Relaxed structures from a DFT study of gaseous Ga(acac)2; name: bis(acetylacetonato)gallium

They can include metastable forms and fragments. An ion may have rearranged or come apart. Learned potentials proposed many of the starting structures.

The neutral form of Ga(acac)2 (10 C, 1 Ga, 14 H and 4 O atoms, doublet), relaxed in ωB97X-D3(BJ):
29
pbc="F F F"
Ga 0.026 -0.045 0.068
C -1.481 -2.862 2.57
C -0.528 -1.879 1.964
O -1.051 -1.247 0.863
C 0.753 -1.638 2.468
C 1.745 -0.763 2.016
C 3.082 -0.62 2.675
O 1.605 0.057 0.923
H -1.763 -3.637 1.836
H -2.415 -2.361 2.88
H -1.043 -3.358 3.449
H 1.021 -2.224 3.351
H 3.243 0.42 3.011
H 3.175 -1.286 3.545
H 3.895 -0.856 1.965
C -1.73 3.549 -1.135
C -1.062 2.208 -1.248
O -0.802 1.642 -0.127
C -0.768 1.665 -2.509
C -0.146 0.424 -2.715
C 0.127 -0.069 -4.108
O 0.231 -0.371 -1.782
H -1.935 4.001 -2.114
H -1.084 4.218 -0.545
H -2.671 3.429 -0.576
H -1.041 2.247 -3.388
H -0.378 -1.037 -4.246
H 1.208 -0.247 -4.215
H -0.21 0.638 -4.877

The cation of Ga(acac)2 (10 C, 1 Ga, 14 H and 4 O atoms, charge +1, singlet), relaxed in ωB97X-D3(BJ):
29
pbc="F F F"
Ga 0.004 -0.002 -0.003
C -1.458 -2.851 2.578
C -0.511 -1.871 1.967
O -0.975 -1.259 0.918
C 0.764 -1.658 2.509
C 1.728 -0.767 2.017
C 3.06 -0.624 2.678
O 1.562 -0.006 0.975
H -1.732 -3.602 1.819
H -2.383 -2.324 2.858
H -1.033 -3.349 3.457
H 1.03 -2.237 3.392
H 3.195 0.425 2.983
H 3.165 -1.281 3.549
H 3.848 -0.851 1.943
C -1.731 3.549 -1.141
C -1.068 2.215 -1.256
O -0.809 1.644 -0.117
C -0.766 1.659 -2.507
C -0.147 0.421 -2.729
C 0.126 -0.072 -4.113
O 0.236 -0.388 -1.786
H -1.933 4 -2.12
H -1.085 4.216 -0.549
H -2.673 3.43 -0.583
H -1.036 2.242 -3.387
H -0.381 -1.039 -4.252
H 1.207 -0.255 -4.218
H -0.207 0.636 -4.881

The anion of Ga(acac)2 (10 C, 1 Ga, 14 H and 4 O atoms, charge -1, singlet), relaxed in ωB97X-D3(BJ):
29
pbc="F F F"
Ga 1.081 -2.371 -1.052
C -1.083 -2.64 1.4
C -0.242 -1.377 1.493
O 0.752 -1.283 0.675
C -0.593 -0.421 2.435
C 0.046 0.859 2.68
C 1.229 1.285 1.828
O -0.364 1.624 3.565
H -0.431 -3.523 1.502
H -1.547 -2.692 0.402
H -1.868 -2.676 2.169
H -1.446 -0.633 3.085
H 1.58 2.268 2.175
H 2.036 0.538 1.876
H 0.926 1.33 0.772
C -2.475 0.184 -1.616
C -1.018 -0.227 -1.721
O -0.793 -1.469 -1.705
C -0.038 0.787 -1.808
C 1.35 0.555 -1.855
C 2.281 1.747 -1.977
O 1.918 -0.573 -1.795
H -2.639 1.242 -1.864
H -2.795 0.013 -0.575
H -3.087 -0.457 -2.268
H -0.381 1.823 -1.828
H 2.965 1.585 -2.824
H 2.892 1.804 -1.062
H 1.744 2.697 -2.11
